Relaxed structures: Pm-3m PdCu3(110) on F-43m CuI(110)

4 cells of PdCu3(110) on 3 of CuI(110), with [001] along [1-1-2]; the film is strained by +0.0% and +0.0% in the plane and +0.2% along its normal. The learned potential PET-MAD placed the film on the substrate, for up to three pairs of terminations. DFT then relaxed up to 6 Å on each side of the interface, with the rest of the substrate held and the rest of the film rigid, and the same atoms of each slab alone.

The interface (87 Cu, 27 I and 20 Pd atoms), relaxed in r2SCAN+rVV10:
134
Lattice="4.2321 5.9851 0 -8.4643 5.9851 0 0 0 44.8" pbc="T T F"
I -6.365 7.417 7.27
I -2.132 7.417 7.27
I 2.1 7.417 7.27
Cu -0.018 0.667 8.461
Cu -4.25 6.653 8.461
Cu -0.018 6.653 8.461
Cu -2.094 2.717 9.453
Cu -6.327 8.703 9.453
Cu -2.094 8.703 9.453
I -4.219 4.346 9.585
I 0.013 4.346 9.585
I -4.219 10.332 9.585
Cu -4.226 5.941 11.586
Cu 0.006 5.941 11.586
Cu -4.226 11.926 11.586
I -6.344 7.434 11.708
I -2.112 7.434 11.708
I 2.12 7.434 11.708
Cu -2.116 2.993 13.782
Cu 2.116 2.993 13.782
I -4.232 4.489 13.782
I 0 4.489 13.782
Cu -2.116 8.978 13.782
I -4.232 10.474 13.782
Cu 0 0 15.898
I -2.116 1.496 15.898
Cu -4.232 5.985 15.898
Cu 0 5.985 15.898
I -6.348 7.481 15.898
I -2.116 7.481 15.898
Cu -2.116 2.993 18.014
Cu 2.116 2.993 18.014
I -4.232 4.489 18.014
I 0 4.489 18.014
Cu -2.116 8.978 18.014
I -4.232 10.474 18.014
Cu 0.029 0.085 20.034
I -6.26 7.417 20.009
I -2.111 1.514 20.121
Cu -0.065 6.075 20.078
I -2.171 7.501 20.149
Cu -4.128 5.846 20.256
Cu 2.145 3.293 21.717
Cu -2.15 3.168 22.106
I -4.431 4.268 22.284
I 0.036 4.577 22.268
I -4.256 10.689 22.252
I -6.056 7.675 23.822
Cu -2.874 9.336 23.934
I -2.192 6.873 24.024
I -1.791 1.73 24.291
Cu -5.296 4.648 24.862
Cu 0.636 4.733 24.904
Cu -7.495 5.798 24.866
Pd 0.853 2.348 26.011
Pd 2.936 5.346 26.022
Pd -1.309 8.357 26.045
Cu -1.297 3.768 26.135
Pd -3.247 5.414 26.093
Cu -5.455 6.816 26.194
Cu 0.819 6.89 26.161
Cu -3.395 9.831 26.227
Cu -1.214 1.585 27.448
Cu -3.426 3.152 27.385
Cu -5.448 4.605 27.387
Cu 0.833 4.601 27.376
Cu -7.622 6.099 27.393
Cu -1.204 6.116 27.407
Cu -3.371 7.604 27.44
Cu -5.526 9.119 27.37
Cu 0.852 2.377 28.648
Cu 2.961 5.341 28.65
Pd -1.277 3.863 28.681
Cu -3.382 5.362 28.664
Pd -5.498 6.865 28.702
Pd 0.868 6.871 28.697
Cu -1.249 8.364 28.659
Pd -3.383 9.85 28.716
Cu -1.254 1.619 29.982
Cu -3.379 3.123 29.973
Cu -5.495 4.616 29.981
Cu 0.855 4.608 29.966
Cu -7.615 6.116 29.967
Cu -1.264 6.109 29.973
Cu -3.371 7.601 29.979
Cu -5.501 9.103 29.975
Pd 0.857 2.367 31.253
Cu -1.259 3.864 31.253
Pd -3.375 5.36 31.253
Pd 2.974 5.36 31.253
Cu -5.491 6.856 31.253
Cu 0.858 6.856 31.253
Pd -1.259 8.352 31.253
Cu -3.375 9.849 31.253
Cu -1.259 1.619 32.552
Cu -3.375 3.115 32.552
Cu -5.491 4.612 32.552
Cu 0.857 4.612 32.552
Cu -7.607 6.108 32.552
Cu -1.259 6.108 32.552
Cu -3.375 7.604 32.552
Cu -5.491 9.101 32.552
Cu 0.858 2.366 33.831
Pd -1.257 3.863 33.82
Cu -3.374 5.359 33.831
Cu 2.974 5.359 33.831
Pd -5.489 6.855 33.82
Pd 0.859 6.855 33.82
Cu -1.258 8.351 33.831
Pd -3.373 9.848 33.82
Cu -1.256 1.617 35.091
Cu -3.379 3.118 35.09
Cu -5.488 4.609 35.091
Cu 0.86 4.609 35.091
Cu -7.611 6.111 35.09
Cu -1.263 6.111 35.09
Cu -3.372 7.602 35.091
Cu -5.495 9.103 35.09
Pd 0.856 2.367 36.447
Cu -1.261 3.862 36.43
Pd -3.376 5.359 36.447
Pd 2.972 5.359 36.447
Cu -5.493 6.855 36.43
Cu 0.855 6.855 36.43
Pd -1.26 8.352 36.447
Cu -3.377 9.848 36.43
Cu -3.333 3.082 37.55
Cu -7.566 6.075 37.55
Cu -1.217 6.075 37.55
Cu -5.449 9.067 37.55
Cu -1.308 1.65 37.551
Cu -5.54 4.643 37.551
Cu 0.808 4.643 37.551
Cu -3.424 7.635 37.551

The strained slab of Pm-3m PdCu3(110) alone (60 Cu and 20 Pd atoms), relaxed in r2SCAN+rVV10:
80
Lattice="4.2321 5.9851 0 -8.4643 5.9851 0 0 0 25.6" pbc="T T F"
Pd 0.86 2.372 7.082
Pd -3.373 5.364 7.082
Pd 2.976 5.364 7.082
Pd -1.255 8.357 7.082
Cu -1.256 3.868 7.164
Cu -5.487 6.861 7.164
Cu 0.86 6.86 7.164
Cu -3.373 9.852 7.164
Cu -1.252 1.621 8.334
Cu -3.375 3.122 8.335
Cu -5.485 4.614 8.334
Cu 0.864 4.613 8.335
Cu -7.607 6.115 8.334
Cu -1.26 6.115 8.334
Cu -3.367 7.606 8.335
Cu -5.492 9.108 8.335
Cu 0.86 2.37 9.625
Cu -3.372 5.364 9.625
Cu 2.977 5.365 9.625
Cu -1.256 8.357 9.625
Pd -1.255 3.868 9.667
Pd -5.488 6.86 9.667
Pd 0.86 6.86 9.667
Pd -3.372 9.853 9.666
Cu -1.252 1.621 10.932
Cu -3.375 3.122 10.932
Cu -5.484 4.613 10.932
Cu 0.864 4.613 10.932
Cu -7.607 6.115 10.932
Cu -1.259 6.115 10.932
Cu -3.368 7.606 10.932
Cu -5.491 9.108 10.932
Pd 0.861 2.372 12.209
Cu -1.255 3.868 12.209
Pd -3.371 5.364 12.209
Pd 2.977 5.364 12.209
Cu -5.487 6.86 12.209
Cu 0.861 6.86 12.209
Pd -1.255 8.357 12.209
Cu -3.371 9.853 12.209
Cu -1.255 1.623 13.508
Cu -3.371 3.12 13.508
Cu -5.487 4.616 13.508
Cu 0.861 4.616 13.508
Cu -7.603 6.112 13.508
Cu -1.255 6.112 13.508
Cu -3.371 7.609 13.508
Cu -5.487 9.105 13.508
Cu 0.861 2.37 14.787
Pd -1.254 3.867 14.776
Cu -3.371 5.363 14.787
Cu 2.977 5.363 14.787
Pd -5.486 6.859 14.776
Pd 0.862 6.859 14.776
Cu -1.255 8.356 14.787
Pd -3.37 9.852 14.776
Cu -1.252 1.621 16.048
Cu -3.375 3.122 16.046
Cu -5.484 4.614 16.048
Cu 0.864 4.614 16.048
Cu -7.607 6.115 16.046
Cu -1.259 6.115 16.046
Cu -3.368 7.606 16.048
Cu -5.491 9.107 16.046
Pd 0.859 2.371 17.403
Cu -1.257 3.867 17.386
Pd -3.373 5.364 17.403
Pd 2.975 5.364 17.403
Cu -5.489 6.859 17.386
Cu 0.859 6.859 17.386
Pd -1.257 8.356 17.403
Cu -3.373 9.852 17.386
Cu -1.304 1.654 18.507
Cu -3.33 3.086 18.506
Cu -5.537 4.647 18.507
Cu 0.812 4.647 18.507
Cu -7.562 6.079 18.506
Cu -1.214 6.079 18.506
Cu -3.42 7.639 18.507
Cu -5.446 9.072 18.506

The interface (87 Cu, 27 I and 20 Pd atoms), relaxed in r2SCAN+rVV10:
134
Lattice="4.2321 5.9851 0 -8.4643 5.9851 0 0 0 44.8" pbc="T T F"
I -6.365 7.417 7.293
I -2.132 7.417 7.293
I 2.1 7.417 7.293
Cu -0.018 0.667 8.484
Cu -4.25 6.653 8.484
Cu -0.018 6.653 8.484
Cu -2.094 2.717 9.475
Cu -6.327 8.703 9.475
Cu -2.094 8.703 9.475
I -4.219 4.346 9.607
I 0.013 4.346 9.607
I -4.219 10.332 9.607
Cu -4.226 5.941 11.608
Cu 0.006 5.941 11.608
Cu -4.226 11.926 11.608
I -6.344 7.434 11.73
I -2.112 7.434 11.73
I 2.12 7.434 11.73
Cu -2.116 2.993 13.805
Cu 2.116 2.993 13.805
I -4.232 4.489 13.805
I 0 4.489 13.805
Cu -2.116 8.978 13.805
I -4.232 10.474 13.805
Cu 0 0 15.921
I -2.116 1.496 15.921
Cu -4.232 5.985 15.921
Cu 0 5.985 15.921
I -6.348 7.481 15.921
I -2.116 7.481 15.921
Cu -2.116 2.993 18.037
Cu 2.116 2.993 18.037
I -4.232 4.489 18.037
I 0 4.489 18.037
Cu -2.116 8.978 18.037
I -4.232 10.474 18.037
I -2.098 1.518 20.105
I -2.096 7.423 20.084
I -6.364 7.481 20.149
Cu -4.253 5.987 20.157
Cu 0.054 5.984 20.152
Cu -4.238 11.955 20.173
Cu -2.059 8.969 22.127
Cu -2.172 3.198 22.153
I 0.027 4.513 22.277
I -4.271 4.564 22.347
I -4.206 10.361 22.257
Cu 2.126 3.013 22.409
I 2.326 7.279 23.861
I -6.567 7.087 24.053
I -1.942 7.38 24.167
Cu -3.068 3.647 24.81
Cu 1.022 5.051 24.755
Cu -5.252 9.69 24.803
Cu 1.147 2.902 26.011
Cu -1.034 4.427 26.038
Cu -3.099 5.837 26.01
Cu -0.987 8.935 26.005
Cu 3.232 5.844 26.058
Cu 1.014 7.42 26.097
Cu -5.203 7.464 26.114
Cu -3.196 10.423 26.065
Pd -0.997 2.169 27.25
Pd -5.248 5.154 27.231
Cu -3.126 3.681 27.257
Pd 1.081 5.131 27.287
Cu -7.368 6.637 27.272
Cu -1.012 6.638 27.284
Pd -3.098 8.151 27.256
Cu -5.227 9.668 27.281
Cu -0.992 8.904 28.548
Cu 1.116 2.892 28.56
Cu -1.021 4.406 28.572
Cu -3.138 5.914 28.55
Cu 3.215 5.923 28.572
Cu -5.231 7.399 28.572
Cu 1.11 7.4 28.567
Cu -3.107 10.395 28.57
Cu -1.01 2.175 29.838
Pd -3.125 3.671 29.85
Cu -5.24 5.163 29.839
Pd -1.017 6.662 29.845
Cu -3.12 8.162 29.836
Pd -5.248 9.662 29.849
Cu 1.105 5.165 29.855
Pd -7.357 6.656 29.854
Cu 1.104 2.924 31.125
Cu -1.012 4.42 31.125
Cu -3.128 5.917 31.125
Cu 3.22 5.917 31.125
Cu -5.244 7.413 31.125
Cu 1.104 7.413 31.125
Cu -1.012 8.909 31.125
Cu -3.128 10.405 31.125
Pd -1.012 2.176 32.424
Cu -3.128 3.672 32.424
Pd -5.244 5.168 32.424
Pd 1.104 5.168 32.424
Cu -7.36 6.665 32.424
Cu -1.012 6.665 32.424
Pd -3.128 8.161 32.424
Cu -5.244 9.657 32.424
Cu 1.105 2.922 33.69
Cu -1.012 4.421 33.693
Cu -3.127 5.915 33.69
Cu 3.221 5.915 33.69
Cu -5.245 7.413 33.693
Cu 1.104 7.413 33.693
Cu -1.011 8.908 33.69
Cu -3.128 10.406 33.693
Cu -1.016 2.174 34.988
Pd -3.129 3.673 34.97
Cu -5.248 5.167 34.988
Cu 1.1 5.167 34.988
Pd -7.362 6.666 34.97
Pd -1.014 6.666 34.97
Cu -3.132 8.159 34.988
Pd -5.246 9.659 34.97
Cu 1.1 2.926 36.29
Cu -1.008 4.416 36.29
Cu -3.132 5.919 36.29
Cu 3.216 5.919 36.29
Cu -5.241 7.409 36.29
Cu 1.108 7.409 36.29
Cu -1.016 8.912 36.29
Cu -3.124 10.401 36.29
Pd -1.012 2.175 37.535
Cu -3.129 3.67 37.464
Pd -5.244 5.168 37.535
Pd 1.105 5.168 37.535
Cu -7.361 6.663 37.464
Cu -1.013 6.663 37.464
Pd -3.128 8.161 37.535
Cu -5.245 9.655 37.464

The strained slab of Pm-3m PdCu3(110) alone (60 Cu and 20 Pd atoms), relaxed in r2SCAN+rVV10:
80
Lattice="4.2321 5.9851 0 -8.4643 5.9851 0 0 0 25.6" pbc="T T F"
Cu 1.158 2.894 7.061
Cu -1.05 4.455 7.062
Cu -3.074 5.886 7.06
Cu 3.275 5.886 7.061
Cu -5.283 7.448 7.061
Cu 1.066 7.448 7.061
Cu -0.957 8.879 7.061
Cu -3.166 10.44 7.062
Pd -1.003 2.177 8.192
Cu -3.12 3.673 8.201
Pd -5.235 5.17 8.192
Pd 1.113 5.17 8.192
Cu -7.352 6.667 8.201
Cu -1.003 6.667 8.201
Pd -3.119 8.162 8.191
Cu -5.236 9.659 8.201
Cu 1.107 2.93 9.537
Cu -0.993 4.415 9.538
Cu -3.124 5.922 9.536
Cu 3.223 5.923 9.537
Cu -5.225 7.408 9.538
Cu 1.122 7.408 9.537
Cu -1.01 8.916 9.537
Cu -3.11 10.4 9.537
Cu -1.001 2.176 10.806
Pd -3.117 3.672 10.811
Cu -5.232 5.169 10.806
Cu 1.115 5.169 10.806
Pd -7.349 6.665 10.811
Pd -1.001 6.665 10.811
Cu -3.117 8.161 10.806
Pd -5.233 9.658 10.812
Cu 1.115 2.925 12.095
Cu -1.001 4.421 12.095
Cu -3.117 5.917 12.095
Cu 3.231 5.917 12.095
Cu -5.233 7.413 12.095
Cu 1.115 7.413 12.095
Cu -1.001 8.91 12.095
Cu -3.117 10.406 12.095
Pd -1.001 2.176 13.394
Cu -3.117 3.673 13.394
Pd -5.233 5.169 13.394
Pd 1.115 5.169 13.394
Cu -7.349 6.665 13.394
Cu -1.001 6.665 13.394
Pd -3.117 8.162 13.394
Cu -5.233 9.658 13.394
Cu 1.116 2.923 14.66
Cu -1.001 4.421 14.663
Cu -3.116 5.915 14.66
Cu 3.232 5.915 14.66
Cu -5.233 7.414 14.663
Cu 1.115 7.414 14.663
Cu -1 8.908 14.66
Cu -3.117 10.406 14.663
Pd -3.118 3.674 15.94
Pd -7.35 6.666 15.94
Pd -1.002 6.666 15.94
Pd -5.234 9.659 15.94
Cu -1.005 2.175 15.958
Cu -5.237 5.167 15.958
Cu 1.111 5.167 15.958
Cu -3.121 8.16 15.958
Cu 1.112 2.927 17.26
Cu -0.997 4.416 17.26
Cu -3.12 5.919 17.26
Cu 3.228 5.919 17.26
Cu -5.229 7.409 17.26
Cu 1.119 7.409 17.26
Cu -1.004 8.912 17.26
Cu -3.113 10.402 17.26
Cu -3.117 3.671 18.434
Cu -7.349 6.663 18.434
Cu -1.001 6.663 18.434
Cu -5.233 9.656 18.434
Pd -1 2.176 18.505
Pd -5.232 5.168 18.505
Pd 1.116 5.168 18.505
Pd -3.116 8.161 18.505
